Relaxed point defects in In2GeSe (I-42d)

Each is one defect in a periodic cell, named by the atoms that it adds and removes. Nearby atoms may have rearranged, and its site needn't be the most stable one. Unless it was free, the lattice is the bulk crystal's, which may come from another functional.

As in place of one Ge atom (AsGe11In24Se12, charge -1), relaxed in r2SCAN:
48
Lattice="3.0773 -9.232 -6.2579 3.0773 9.232 -6.2579 9.232 -3.0773 6.2579" pbc="T T T"
Ge 5.82 -2.606 -9.659
Ge 6.193 3.014 -9.342
In 4.704 -4.313 -7.934
In 7.612 -1.776 -7.937
In 4.738 1.696 -7.604
Ge 9.21 -3.174 -6.374
Se 6.173 -6.113 -6.286
Ge 3.102 -3.114 -6.246
Se 6.237 -0.053 -6.173
Se 12.388 -0.067 -6.23
Se 6.164 6.089 -6.224
As 3.161 9.142 -6.154
Ge 3.155 3.124 -6.141
In 13.079 -4.254 -5.069
In 10.638 -1.676 -4.789
In 4.579 -7.67 -4.693
In 7.865 -4.634 -4.691
In 4.49 -1.561 -4.674
In 7.807 1.585 -4.651
In 4.257 4.859 -4.58
Ge 9.251 -0.086 -3.276
Se 6.027 3.116 -3.195
Se 6.209 -9.25 -3.125
Ge 9.313 -6.126 -3.097
Se 6.185 -3.079 -3.119
Ge 3.105 0.013 -3.132
Se 12.362 3.059 -3.066
Ge 9.25 6.066 -3.031
Se 12.124 -2.758 -2.704
In 10.871 1.143 -1.681
In 4.683 -4.777 -1.567
In 7.73 -1.355 -1.569
In 10.873 -10.98 -1.538
In 7.769 -7.577 -1.546
In 10.791 -4.687 -1.466
In 1.655 -1.405 -1.529
In 4.628 1.406 -1.542
In 7.704 4.545 -1.547
Se 9.078 2.593 -0.29
Ge 6.209 -6.178 0.024
Ge 6.114 -0.072 0.026
Se 9.204 -3.059 0.074
In 10.961 -7.717 1.611
In 7.593 -4.647 1.63
In 4.775 -1.636 1.602
In 10.911 -1.522 1.577
In 7.521 1.45 1.6
Se 9.257 0.001 3.177

As in place of one Ge atom (AsGe31In64Se32, charge +1), relaxed in r2SCAN:
128
Lattice="12.3093 12.3093 0 -12.3093 12.3093 0 0 12.3093 12.5158" pbc="T T T"
As 0 0 0
Ge -6.153 6.158 0.003
Ge 0.002 6.175 0.002
Se -3.079 9.231 0.001
Se 3.076 9.228 0.002
Ge -6.141 12.312 0.003
Ge 0.001 12.312 0.001
Ge 6.143 12.316 0.002
Se -3.075 15.384 0.002
Se 3.078 15.381 0
Se 9.246 15.372 0.002
Ge 0 18.454 0.001
Se -3.065 21.55 0.004
Se 3.064 21.549 -0.001
In -1.408 4.644 1.558
In -4.753 7.701 1.563
In 1.404 7.704 1.572
In -7.545 10.774 1.561
In -1.402 10.774 1.564
In 4.746 10.772 1.565
In 1.403 13.848 1.564
In -10.897 13.904 1.601
In -4.744 13.852 1.568
In 7.546 13.851 1.56
In -7.555 16.931 1.574
In -1.403 16.92 1.57
In 4.753 16.922 1.561
In -4.756 19.999 1.576
In 1.408 19.982 1.556
In -1.418 23.032 1.603
Ge -6.156 9.236 3.133
Ge -0.005 9.239 3.132
Ge 6.147 9.238 3.128
Se -9.248 12.312 3.099
Se -3.076 12.306 3.131
Se 3.078 12.306 3.13
Se 9.245 12.304 3.105
Ge -6.153 15.388 3.129
Ge 0.002 15.387 3.13
Ge 6.155 15.392 3.132
Ge 12.261 15.402 3.143
Se -9.234 18.461 3.132
Se -3.074 18.459 3.132
Se 3.082 18.461 3.126
Se 9.227 18.463 3.13
Ge 0.045 21.537 3.14
In -1.537 7.829 4.694
In -4.613 10.639 4.693
In 1.54 10.637 4.689
In -7.691 13.992 4.695
In -1.539 13.986 4.69
In 4.615 13.983 4.693
In -10.766 16.787 4.69
In -4.616 16.789 4.697
In 1.538 16.792 4.689
In 7.692 16.792 4.694
In -7.693 20.141 4.7
In -1.542 20.145 4.689
In 4.617 20.14 4.695
In -4.619 22.934 4.695
In 1.554 22.961 4.71
In -1.553 26.281 4.715
Ge -3.079 9.23 6.255
Ge 3.076 9.242 6.259
Se -6.15 12.308 6.263
Se 0.001 12.307 6.26
Ge -3.075 15.385 6.259
Ge 3.084 15.4 6.253
Ge 9.226 15.397 6.265
Se -6.155 18.46 6.258
Se -0.003 18.465 6.252
Se 6.155 18.462 6.26
Ge -3.07 21.55 6.26
Ge 3.086 21.544 6.263
Se -6.158 24.614 6.263
Se -0.001 24.615 6.259
Ge 3.074 27.696 6.258
Se 0.003 30.765 6.256
In -1.656 10.758 7.807
In -4.475 13.85 7.827
In 1.662 13.866 7.804
In -7.828 16.926 7.819
In -1.684 16.931 7.82
In 4.48 16.932 7.825
In -10.623 20.002 7.822
In -4.479 20.005 7.816
In 1.67 20.008 7.822
In 7.83 20.004 7.824
In -7.831 23.078 7.829
In -1.674 23.083 7.83
In 4.482 23.084 7.826
In -4.481 26.159 7.826
In 1.675 26.16 7.827
In -1.669 29.236 7.827
Ge 3.088 12.361 9.375
Se -0.002 15.37 9.413
Ge -3.077 18.474 9.387
Ge 3.074 18.471 9.385
Ge 9.232 18.47 9.387
Se -6.152 21.54 9.386
Se 0 21.539 9.387
Se 6.155 21.535 9.39
Ge -3.077 24.628 9.388
Ge 3.073 24.62 9.387
Ge 9.224 24.575 9.377
Se -6.152 27.699 9.39
Se 0.001 27.692 9.388
Se 6.156 27.688 9.385
Ge 3.077 30.771 9.388
Se 0.007 33.86 9.416
In -1.589 13.729 10.913
In -4.619 17.066 10.942
In -7.687 19.865 10.942
In -10.716 23.207 10.915
In -4.61 23.218 10.949
In 4.61 26.023 10.946
In 1.537 17.079 10.957
In -1.541 19.876 10.95
In 4.611 19.868 10.954
In 1.538 23.218 10.954
In 7.671 23.212 10.962
In -7.668 26.03 10.96
In -1.536 26.022 10.953
In -4.609 29.374 10.957
In 1.542 29.365 10.951
In -1.536 32.166 10.957
Se 3.065 15.37 12.514
Ge 6.155 18.468 12.514

As in place of one Ge atom (AsGe11In24Se12, charge -1), relaxed in HSE06:
48
Lattice="3.0773 -9.232 -6.2579 3.0773 9.232 -6.2579 9.232 -3.0773 6.2579" pbc="T T T"
Ge 5.826 -2.62 -9.654
Ge 6.191 3.009 -9.344
In 4.692 -4.313 -7.933
In 7.616 -1.778 -7.932
In 4.721 1.697 -7.614
Ge 9.212 -3.177 -6.362
Se 6.177 -6.104 -6.295
Ge 3.096 -3.115 -6.235
Se 6.228 -0.047 -6.191
Ge 9.281 3.053 -6.227
Se 6.168 6.104 -6.226
As 3.191 9.158 -6.171
Ge 3.146 3.121 -6.144
In 13.106 -4.239 -5.059
In 10.646 -1.669 -4.789
In 4.592 -7.662 -4.7
In 7.859 -4.639 -4.679
In 4.499 -1.562 -4.683
In 7.799 1.575 -4.65
In 4.274 4.847 -4.589
Ge 9.25 -0.085 -3.268
Se 6.039 3.111 -3.185
Se 6.202 -9.251 -3.131
Ge 9.308 -6.137 -3.095
Se 6.181 -3.08 -3.115
Ge 3.111 0.016 -3.148
Se 12.362 3.056 -3.071
Ge 9.25 6.065 -3.029
Se 12.105 -2.763 -2.697
In 10.857 1.157 -1.67
In 4.681 -4.781 -1.566
In 7.728 -1.365 -1.568
In 10.872 -10.976 -1.535
In 7.763 -7.582 -1.545
In 10.785 -4.696 -1.46
In 1.662 -1.411 -1.548
In 4.631 1.403 -1.542
In 7.704 4.552 -1.541
Se 9.079 2.618 -0.281
Se 9.312 -9.291 0.022
Ge 6.116 -0.071 0.029
Se 9.198 -3.067 0.075
In 10.957 -7.726 1.617
In 7.592 -4.646 1.628
In 4.777 -1.634 1.609
In 10.9 -1.528 1.573
In 7.527 1.454 1.59
Se 9.255 -0.003 3.176

Sn in place of one In atom (Ge12In23Se12Sn, charge -1), relaxed in r2SCAN:
48
Lattice="3.0773 -9.232 -6.2579 3.0773 9.232 -6.2579 9.232 -3.0773 6.2579" pbc="T T T"
Ge 6.114 -2.99 -9.515
Se 9.272 -0.377 -9.106
In 4.451 -4.309 -8.057
In 4.63 1.635 -7.863
In 7.619 -1.921 -7.678
Se 6.25 -5.735 -6.671
Ge 3.12 3.078 -6.295
Se 6.155 -0.035 -6.242
Se 12.331 -0.044 -6.208
Ge 3.275 -8.918 -6.134
Ge 9.27 -3.155 -6.128
Sn 5.179 -7.571 -4.65
In 14.084 -4.372 -4.74
In 4.438 -1.524 -4.722
In 10.621 -1.509 -4.653
In 7.838 1.552 -4.708
In 4.485 4.66 -4.731
In 7.792 -4.665 -4.646
Ge 3.143 -6.363 -3.275
Se 6.089 -3.094 -3.151
Se 6.177 3.135 -3.168
Ge 9.122 -6.288 -3.121
Se 12.244 -3.101 -3.111
Ge 3.037 -0.005 -3.138
Ge 9.187 0.012 -3.097
In 10.851 -10.896 -1.553
In 4.528 -4.833 -1.62
In 10.617 -4.779 -1.575
In 7.572 -1.364 -1.566
In 10.78 1.409 -1.57
In 4.545 1.525 -1.645
In 7.637 -7.734 -1.523
In 1.502 -1.33 -1.476
In 7.715 4.779 -1.537
Ge 6.155 -6.162 -0.046
Ge 12.24 -6.12 -0.037
Se 3.124 -3.063 -0.004
Se 9.163 -3.035 -0.026
Ge 6.037 0.091 -0.023
Se 9.321 3.151 0.012
In 10.916 -1.534 1.521
In 7.551 1.607 1.473
In 10.979 -7.742 1.58
In 7.584 -4.67 1.556
In 4.818 -1.556 1.625
Se 9.171 0.026 3.004
Se 9.28 -6.163 3.146
Ge 6.244 -3.116 3.155

Sn in place of one In atom (Ge12In23Se12Sn, atomic moments summing to 0.6 μB), loosely relaxed in r2SCAN:
48
Lattice="3.0773 -9.232 -6.2579 3.0773 9.232 -6.2579 9.232 -3.0773 6.2579" pbc="T T T"
Ge 6.166 -3.048 -9.442
Ge 6.096 3.03 -9.421
Se 9.249 -0.147 -9.26
In 4.593 -4.417 -7.906
In 7.684 -1.763 -7.765
In 4.593 1.631 -7.806
Se 6.206 -6.009 -6.431
Se 6.159 -0.017 -6.253
Ge 3.076 -9.161 -6.227
Ge 9.247 -3.117 -6.209
Se 12.317 -0.006 -6.238
Sn 4.665 -7.653 -4.681
In 7.819 -4.628 -4.664
In 13.98 -4.567 -4.693
In 4.466 -1.531 -4.701
In 10.629 -1.527 -4.695
In 7.833 1.545 -4.695
In 4.491 4.625 -4.719
Se 6.164 3.096 -3.15
Ge 9.202 -6.197 -3.119
Se 6.131 -3.082 -3.138
Se 12.279 -3.083 -3.128
Ge 3.067 -0.004 -3.126
Ge 9.216 -0.01 -3.125
Ge 9.242 6.141 -3.118
In 10.771 -10.884 -1.571
In 4.595 -4.789 -1.606
In 10.736 -4.764 -1.569
In 7.672 -1.407 -1.551
In 4.625 1.422 -1.603
In 10.774 1.396 -1.582
In 7.682 -7.594 -1.534
In 1.529 -1.377 -1.529
In 7.701 4.748 -1.546
Ge 6.148 -6.146 -0.012
Ge 12.309 -6.143 -0.022
Se 3.092 -3.082 -0.023
Se 9.23 -3.069 0
Ge 6.129 0.015 -0.002
Ge 12.305 0.003 -0.003
Se 9.248 3.076 0.004
In 7.547 1.553 1.544
In 10.9 -7.671 1.557
In 7.558 -4.609 1.557
In 4.762 -1.555 1.578
In 10.903 -1.526 1.578
Se 9.224 -6.133 3.138
Se 9.205 0.017 3.11

Sn in place of one In atom (Ge12In23Se12Sn, atomic moments summing to 0.6 μB), relaxed in HSE06:
48
Lattice="3.0773 -9.232 -6.2579 3.0773 9.232 -6.2579 9.232 -3.0773 6.2579" pbc="T T T"
Ge 6.157 -3.058 -9.437
Ge 6.109 3.025 -9.416
Se 9.242 -0.124 -9.275
In 4.585 -4.425 -7.897
In 7.682 -1.762 -7.772
In 4.6 1.622 -7.805
Se 6.195 -6.025 -6.41
Se 6.165 -0.02 -6.253
Ge 3.081 -9.154 -6.236
Ge 9.244 -3.117 -6.209
Se 12.316 -0.008 -6.233
Sn 4.655 -7.655 -4.688
In 7.814 -4.63 -4.66
In 13.985 -4.559 -4.684
In 4.466 -1.526 -4.703
In 10.627 -1.525 -4.689
In 7.826 1.545 -4.692
In 4.492 4.627 -4.721
Ge 9.198 -6.208 -3.123
Se 6.127 -3.076 -3.137
Se 12.276 -3.081 -3.123
Ge 3.064 -0.003 -3.129
Ge 9.212 -0.006 -3.123
Se 6.16 3.101 -3.148
Ge 9.252 6.13 -3.115
In 10.776 -10.869 -1.58
In 4.601 -4.785 -1.6
In 10.724 -4.764 -1.57
In 7.664 -1.403 -1.551
In 4.618 1.43 -1.603
In 10.776 1.4 -1.581
In 7.68 -7.603 -1.531
In 1.533 -1.379 -1.53
In 7.699 4.744 -1.543
Ge 6.148 -6.15 -0.008
Ge 12.303 -6.138 -0.022
Se 3.096 -3.082 -0.019
Se 9.224 -3.067 -0.004
Ge 6.117 0.016 -0.002
Ge 12.311 0.002 -0.009
Se 9.265 3.089 0.004
In 7.555 1.557 1.533
In 10.908 -7.679 1.551
In 7.569 -4.618 1.557
In 4.762 -1.559 1.586
In 10.902 -1.531 1.568
Se 9.241 -6.141 3.138
Se 9.212 0.024 3.096

Sn in place of one In atom (Ge12In23Se12Sn, charge -1), relaxed in HSE06:
48
Lattice="3.0773 -9.232 -6.2579 3.0773 9.232 -6.2579 9.232 -3.0773 6.2579" pbc="T T T"
Ge 6.115 -2.988 -9.512
Se 9.281 -0.359 -9.103
In 4.464 -4.315 -8.047
In 4.633 1.642 -7.858
In 7.628 -1.909 -7.685
Se 6.251 -5.749 -6.663
Ge 3.112 3.079 -6.29
Se 6.16 -0.032 -6.246
Se 12.341 -0.044 -6.207
Ge 3.263 -8.929 -6.136
Ge 9.263 -3.16 -6.128
Sn 5.165 -7.58 -4.659
In 14.072 -4.38 -4.745
In 4.441 -1.523 -4.729
In 10.625 -1.512 -4.66
In 7.831 1.555 -4.705
In 4.486 4.661 -4.731
In 7.78 -4.67 -4.648
Ge 3.148 -6.362 -3.271
Se 6.173 3.136 -3.164
Ge 9.122 -6.286 -3.122
Se 6.09 -3.085 -3.149
Se 12.254 -3.088 -3.111
Ge 3.039 -0.007 -3.14
Ge 9.193 0.011 -3.1
In 10.85 -10.899 -1.557
In 4.536 -4.832 -1.621
In 10.625 -4.774 -1.578
In 7.581 -1.366 -1.566
In 10.784 1.415 -1.572
In 4.542 1.525 -1.64
In 7.645 -7.732 -1.519
In 1.504 -1.33 -1.478
In 7.717 4.778 -1.535
Ge 6.156 -6.163 -0.045
Ge 12.236 -6.126 -0.037
Se 3.122 -3.065 -0.01
Se 9.169 -3.04 -0.025
Ge 6.034 0.084 -0.024
Se 9.311 3.141 0.008
In 10.906 -1.533 1.525
In 7.548 1.601 1.474
In 10.975 -7.747 1.585
In 7.586 -4.671 1.559
In 4.802 -1.555 1.623
Se 9.173 0.033 3.014
Se 9.284 -6.156 3.147
Ge 6.238 -3.114 3.147

I in place of one Se atom (Ge12IIn24Se11, atomic moments summing to 0.5 μB), relaxed in HSE06:
48
Lattice="3.0773 -9.232 -6.2579 3.0773 9.232 -6.2579 9.232 -3.0773 6.2579" pbc="T T T"
Ge 6.096 -3.139 -9.463
In 7.856 -1.883 -8.048
In 4.445 1.833 -8.021
In 4.637 -4.511 -7.8
Se 6.163 -6.169 -6.259
I 6.178 0.001 -6.255
Ge 9.241 -3.1 -6.24
In 4.485 -7.708 -4.732
In 7.814 -4.626 -4.681
In 13.966 -4.584 -4.695
In 10.622 -1.485 -4.741
In 4.518 4.616 -4.734
In 4.303 -1.71 -4.526
In 8.018 1.763 -4.449
Se 6.165 -9.228 -3.164
Ge 3.104 -6.137 -3.191
Se 12.25 -3.068 -3.187
Ge 9.223 -6.176 -3.14
Se 6.148 -3.1 -3.1
Ge 3.044 0.015 -3.084
Ge 9.258 -0.032 -3.081
Se 6.136 3.128 -3.072
Ge 9.227 6.126 -3.139
In 10.774 -10.905 -1.603
In 10.751 -4.732 -1.589
In 4.639 1.398 -1.55
In 7.708 -7.571 -1.549
In 4.598 -4.759 -1.546
In 1.517 -1.416 -1.536
In 7.687 -1.404 -1.531
In 10.787 1.424 -1.541
In 7.741 4.752 -1.505
Ge 12.27 -6.18 -0.056
Se 9.237 -9.242 -0.024
Ge 6.186 -6.123 -0.016
Se 3.087 -3.071 -0.012
Se 9.252 -3.067 -0.008
Ge 6.16 0.001 0.013
Ge 12.291 0 0.017
Se 9.247 3.069 0.009
Ge 12.28 6.157 -0.019
In 10.881 -7.682 1.546
In 7.6 -4.584 1.55
In 4.77 -1.539 1.573
In 10.896 -1.544 1.577
In 7.58 1.545 1.565
Se 9.224 -6.155 3.123
Se 9.235 0.004 3.12

Sb in place of one Ge atom (Ge11In24SbSe12, charge -1), relaxed in r2SCAN:
48
Lattice="3.0773 -9.232 -6.2579 3.0773 9.232 -6.2579 9.232 -3.0773 6.2579" pbc="T T T"
Sb 6.084 -0.226 -12.287
Ge 5.882 -2.608 -9.593
In 4.748 -4.326 -7.914
In 7.685 -1.775 -7.893
In 4.777 1.76 -7.599
Ge 9.264 -3.21 -6.355
Se 6.181 -6.141 -6.262
Ge 3.124 -3.09 -6.273
Se 6.25 -0.041 -6.197
Se 6.164 6.077 -6.242
Ge 3.159 3.133 -6.124
In 10.597 -1.62 -4.806
In 7.882 -4.648 -4.679
In 12.86 -4.576 -4.738
In 4.494 -1.541 -4.69
In 7.799 1.61 -4.67
In 4.61 -7.658 -4.608
In 4.261 4.871 -4.581
Ge 9.225 -0.055 -3.285
Se 6.013 3.107 -3.196
Se 6.244 -9.246 -3.094
Ge 3.136 -6.152 -3.079
Ge 9.371 -6.11 -3.108
Se 6.203 -3.061 -3.135
Ge 3.086 0.008 -3.136
Se 12.353 3.023 -3.129
Ge 9.234 6.079 -3.059
Se 12.092 -2.591 -2.677
In 10.9 1.111 -1.71
In 10.82 -10.915 -1.586
In 7.805 -7.541 -1.554
In 4.718 -4.742 -1.571
In 1.633 -1.488 -1.594
In 7.729 -1.348 -1.58
In 7.711 4.527 -1.586
In 10.846 -4.633 -1.504
In 4.626 1.391 -1.546
Se 9.045 2.528 -0.401
Se 9.294 -9.272 0.019
Ge 6.22 -6.163 0.01
Se 9.207 -3.059 0.048
Ge 6.107 -0.082 0.022
In 10.978 -7.709 1.571
In 7.587 -4.623 1.602
In 4.753 -1.645 1.582
In 10.901 -1.524 1.569
In 7.526 1.454 1.561
Se 9.266 0.019 3.164

Sb in place of one Ge atom (Ge11In24SbSe12, atomic moments summing to 0.5 μB), relaxed in HSE06:
48
Lattice="3.0773 -9.232 -6.2579 3.0773 9.232 -6.2579 9.232 -3.0773 6.2579" pbc="T T T"
Ge 6.175 -3.139 -9.353
Se 9.236 -0.019 -9.372
Ge 6.108 3.078 -9.356
In 4.616 -4.499 -7.774
In 7.688 -1.667 -7.814
In 4.606 1.65 -7.782
Se 6.178 -6.16 -6.253
Se 6.166 0 -6.26
Ge 9.218 3.067 -6.252
Ge 9.21 -3.076 -6.25
Sb 15.375 -3.091 -6.249
Se 6.151 6.122 -6.249
In 7.824 -4.591 -4.652
In 4.503 -1.528 -4.715
In 10.63 -1.525 -4.707
In 7.821 1.551 -4.662
In 4.474 4.588 -4.704
In 4.595 -7.589 -4.58
In 13.875 -4.723 -4.555
Ge 3.092 0.009 -3.164
Ge 9.184 6.087 -3.161
Ge 9.21 -6.176 -3.131
Se 6.128 -3.074 -3.123
Se 12.276 -3.073 -3.121
Ge 9.214 -0.021 -3.133
Se 6.134 3.073 -3.122
Se 12.295 3.059 -3.131
In 10.658 -10.826 -1.679
In 4.622 -4.761 -1.564
In 10.753 -4.764 -1.57
In 1.645 -1.514 -1.648
In 7.694 -1.42 -1.551
In 4.626 1.389 -1.563
In 10.76 1.383 -1.568
In 7.694 -7.559 -1.532
In 7.666 4.741 -1.53
Se 9.235 -9.228 0.006
Ge 12.303 -6.143 -0.004
Se 9.231 -3.089 -0.002
Ge 6.148 -0.02 -0.004
Ge 12.278 -0.019 0.002
Se 9.218 3.063 -0.003
In 7.581 -4.622 1.544
In 10.919 -7.675 1.572
In 4.744 -1.543 1.567
In 10.869 -1.536 1.579
In 7.539 1.545 1.552
Se 9.211 0.017 3.126

Sb in place of one Ge atom (Ge11In24SbSe12, charge -1), relaxed in HSE06:
48
Lattice="3.0773 -9.232 -6.2579 3.0773 9.232 -6.2579 9.232 -3.0773 6.2579" pbc="T T T"
Sb 6.082 -0.217 -12.304
Ge 5.896 -2.615 -9.585
In 4.745 -4.34 -7.908
In 7.693 -1.768 -7.886
In 4.769 1.757 -7.599
Se 6.181 -6.14 -6.253
Ge 9.276 -3.21 -6.349
Ge 3.118 -3.091 -6.275
Se 6.249 -0.032 -6.194
Se 6.167 6.095 -6.239
Ge 3.156 3.133 -6.127
In 10.608 -1.616 -4.805
In 7.883 -4.646 -4.676
In 12.87 -4.57 -4.726
In 4.499 -1.54 -4.698
In 7.798 1.606 -4.662
In 4.6 -7.669 -4.623
In 4.278 4.863 -4.582
Ge 9.226 -0.063 -3.283
Se 6.018 3.105 -3.197
Se 6.239 -9.24 -3.106
Ge 3.133 -6.16 -3.083
Ge 9.366 -6.119 -3.106
Se 6.199 -3.063 -3.141
Ge 3.089 0.003 -3.136
Ge 9.238 6.077 -3.059
Se 12.076 -2.583 -2.675
In 10.894 1.118 -1.711
In 10.824 -10.92 -1.582
In 4.707 -4.741 -1.571
In 1.626 -1.483 -1.587
In 7.727 -1.358 -1.579
In 7.713 4.525 -1.59
In 7.8 -7.549 -1.55
In 10.842 -4.632 -1.506
In 4.625 1.391 -1.546
Se 9.045 2.542 -0.401
Se 9.3 -9.271 0.017
Ge 6.211 -6.166 0.009
Ge 6.109 -0.08 0.02
Se 9.21 -3.057 0.053
In 10.975 -7.709 1.573
In 7.587 -4.623 1.597
In 4.757 -1.64 1.587
In 10.9 -1.527 1.572
In 7.532 1.458 1.552
Se 9.277 -6.201 3.126
Se 9.259 0.016 3.158

Br in place of one Se atom (BrGe12In24Se11, charge -1), relaxed in r2SCAN:
48
Lattice="3.0773 -9.232 -6.2579 3.0773 9.232 -6.2579 9.232 -3.0773 6.2579" pbc="T T T"
Ge 6.131 -3.267 -9.59
In 7.913 -1.938 -8.277
In 4.356 1.883 -8.304
In 4.662 -4.32 -7.706
Br 6.125 -0.02 -7.48
Ge 3.089 -9.201 -6.261
Ge 9.208 -2.975 -6.268
Se 6.2 -6.05 -6.155
Se 6.165 6.089 -6.23
Ge 3.451 -2.588 -6.11
Ge 8.925 2.697 -6.01
In 10.641 -1.329 -4.839
In 4.511 4.414 -4.796
In 4.489 -7.656 -4.687
In 13.994 -4.61 -4.723
In 7.877 -4.493 -4.576
In 5.066 -0.985 -4.497
In 7.287 1.009 -4.49
Se 12.166 -3.067 -3.363
Se 6.263 -9.204 -3.251
Ge 3.108 -5.976 -3.254
Ge 9.291 0.04 -3.095
Se 12.312 3.054 -3.103
Ge 9.227 6.129 -3.099
Ge 9.238 -6.097 -3.004
Se 6.176 -3.105 -2.952
Ge 3.064 -0.059 -3.048
Se 6.115 3.08 -3.012
In 10.797 -10.871 -1.594
In 7.615 -7.487 -1.455
In 10.873 -4.706 -1.484
In 1.518 -1.462 -1.506
In 7.849 -1.474 -1.506
In 4.526 1.439 -1.475
In 10.796 1.4 -1.479
In 7.692 4.761 -1.484
In 4.649 -4.897 -1.437
Ge 6.224 0.011 -0.061
Se 9.39 -9.071 -0.016
Ge 12.282 -0.194 -0.036
Se 9.214 3.065 0.044
Se 9.16 -3.227 0.151
In 11.139 -7.345 1.472
In 4.848 -1.559 1.497
In 7.367 -4.833 1.63
In 7.487 1.542 1.646
In 10.854 -1.631 1.651
Se 9.261 0.081 3.187

Br in place of one Se atom (BrGe12In24Se11, charge +1), relaxed in HSE06:
48
Lattice="3.0773 -9.232 -6.2579 3.0773 9.232 -6.2579 9.232 -3.0773 6.2579" pbc="T T T"
Ge 6.107 -3.105 -9.432
In 7.811 -1.816 -7.977
In 4.488 1.81 -7.972
In 4.624 -4.513 -7.818
Se 6.169 -6.159 -6.265
Br 6.167 0 -6.252
Ge 9.236 -3.087 -6.23
In 4.495 -7.707 -4.728
In 7.814 -4.63 -4.683
In 13.969 -4.6 -4.718
In 10.642 -1.507 -4.725
In 4.505 4.629 -4.718
In 4.339 -1.661 -4.555
In 7.965 1.665 -4.542
Se 6.163 -9.224 -3.152
Ge 3.119 -6.142 -3.175
Se 12.28 -3.07 -3.164
Ge 9.233 -6.164 -3.132
Se 6.149 -3.09 -3.105
Ge 3.056 0.033 -3.089
Ge 9.251 -0.043 -3.09
Se 6.143 3.107 -3.112
Ge 9.228 6.142 -3.131
In 10.774 -10.908 -1.59
In 7.703 -7.573 -1.563
In 10.76 -4.74 -1.579
In 1.523 -1.421 -1.556
In 4.641 1.405 -1.552
In 10.775 1.416 -1.557
In 4.604 -4.755 -1.549
In 7.678 -1.416 -1.537
In 7.702 4.754 -1.543
Se 9.243 -9.237 -0.014
Ge 12.297 -6.169 -0.039
Ge 6.179 -6.137 -0.017
Se 3.086 -3.073 -0.007
Se 9.24 -3.08 -0.002
Ge 6.166 0.008 0.014
Ge 12.292 0.007 0.029
Se 9.238 3.079 -0.007
In 10.89 -7.693 1.55
In 7.574 -4.604 1.566
In 10.879 -1.55 1.569
In 4.762 -1.542 1.563
In 7.576 1.553 1.56
Se 9.23 -6.158 3.124
Se 9.229 0.007 3.123
Ge 9.224 -3.071 6.24

Br in place of one Se atom (BrGe12In24Se11, atomic moments summing to 0.5 μB), relaxed in HSE06:
48
Lattice="3.0773 -9.232 -6.2579 3.0773 9.232 -6.2579 9.232 -3.0773 6.2579" pbc="T T T"
Ge 6.104 -3.116 -9.446
In 7.801 -1.816 -7.976
In 4.514 1.79 -7.955
In 4.636 -4.514 -7.814
Se 6.17 -6.164 -6.269
Br 6.176 0.007 -6.252
Ge 9.231 -3.081 -6.229
Ge 3.076 3.076 -6.233
In 4.497 -7.709 -4.74
In 7.818 -4.622 -4.674
In 13.973 -4.586 -4.706
In 10.643 -1.492 -4.724
In 4.522 4.636 -4.723
In 4.363 -1.649 -4.596
In 7.99 1.714 -4.492
Se 6.157 -9.227 -3.151
Ge 3.114 -6.154 -3.184
Se 12.277 -3.068 -3.168
Ge 9.23 -6.177 -3.142
Se 6.148 -3.088 -3.113
Ge 3.069 0.018 -3.11
Ge 9.251 -0.04 -3.084
Se 6.146 3.124 -3.093
Ge 9.228 6.13 -3.137
In 10.781 -10.906 -1.602
In 7.716 -7.575 -1.551
In 4.61 -4.754 -1.563
In 10.759 -4.735 -1.591
In 1.545 -1.417 -1.556
In 4.644 1.407 -1.562
In 10.796 1.413 -1.553
In 7.684 -1.412 -1.525
In 7.723 4.767 -1.511
Ge 12.287 -6.177 -0.056
Se 9.25 -9.238 -0.018
Ge 6.177 -6.14 -0.025
Se 3.098 -3.074 -0.015
Se 9.247 -3.078 -0.003
Ge 6.153 0.004 0.012
Se 9.246 3.072 -0.004
In 10.901 -7.679 1.562
In 7.586 -4.598 1.553
In 4.766 -1.531 1.583
In 10.894 -1.541 1.576
In 7.582 1.551 1.551
Se 9.233 -6.157 3.118
Se 9.232 0.004 3.113
Ge 9.223 -3.081 6.225

Br in place of one Se atom (BrGe12In24Se11, charge -1), relaxed in HSE06:
48
Lattice="3.0773 -9.232 -6.2579 3.0773 9.232 -6.2579 9.232 -3.0773 6.2579" pbc="T T T"
Ge 6.137 -3.259 -9.589
In 7.907 -1.924 -8.265
In 4.347 1.881 -8.296
In 4.666 -4.325 -7.711
Br 6.135 0.004 -7.474
Ge 3.089 -9.203 -6.263
Ge 9.207 -2.98 -6.269
Se 6.203 -6.053 -6.159
Se 6.162 6.088 -6.235
Ge 3.448 -2.592 -6.112
Ge 8.93 2.702 -6.015
In 10.646 -1.339 -4.84
In 4.514 4.418 -4.795
In 4.49 -7.659 -4.699
In 13.994 -4.608 -4.725
In 7.873 -4.497 -4.576
In 5.067 -0.985 -4.497
In 7.301 1.011 -4.488
Se 12.174 -3.063 -3.359
Se 6.258 -9.207 -3.25
Ge 3.1 -5.989 -3.259
Ge 3.064 -0.056 -3.051
Ge 9.299 0.034 -3.092
Se 12.314 3.058 -3.102
Ge 9.221 6.127 -3.099
Ge 9.239 -6.101 -3.005
Se 6.113 3.079 -3.016
Se 6.184 -3.102 -2.945
In 10.797 -10.874 -1.593
In 7.62 -7.501 -1.457
In 10.872 -4.703 -1.487
In 1.522 -1.462 -1.511
In 7.85 -1.47 -1.497
In 4.531 1.438 -1.473
In 10.79 1.414 -1.478
In 7.685 4.755 -1.49
In 4.642 -4.893 -1.446
Se 9.386 -9.081 -0.019
Ge 12.274 -0.182 -0.033
Ge 6.217 0.007 -0.049
Se 9.21 3.071 0.045
Se 9.163 -3.219 0.144
In 11.136 -7.355 1.474
In 4.836 -1.563 1.506
In 7.372 -4.826 1.625
In 7.493 1.535 1.647
In 10.853 -1.629 1.651
Se 9.264 0.076 3.193
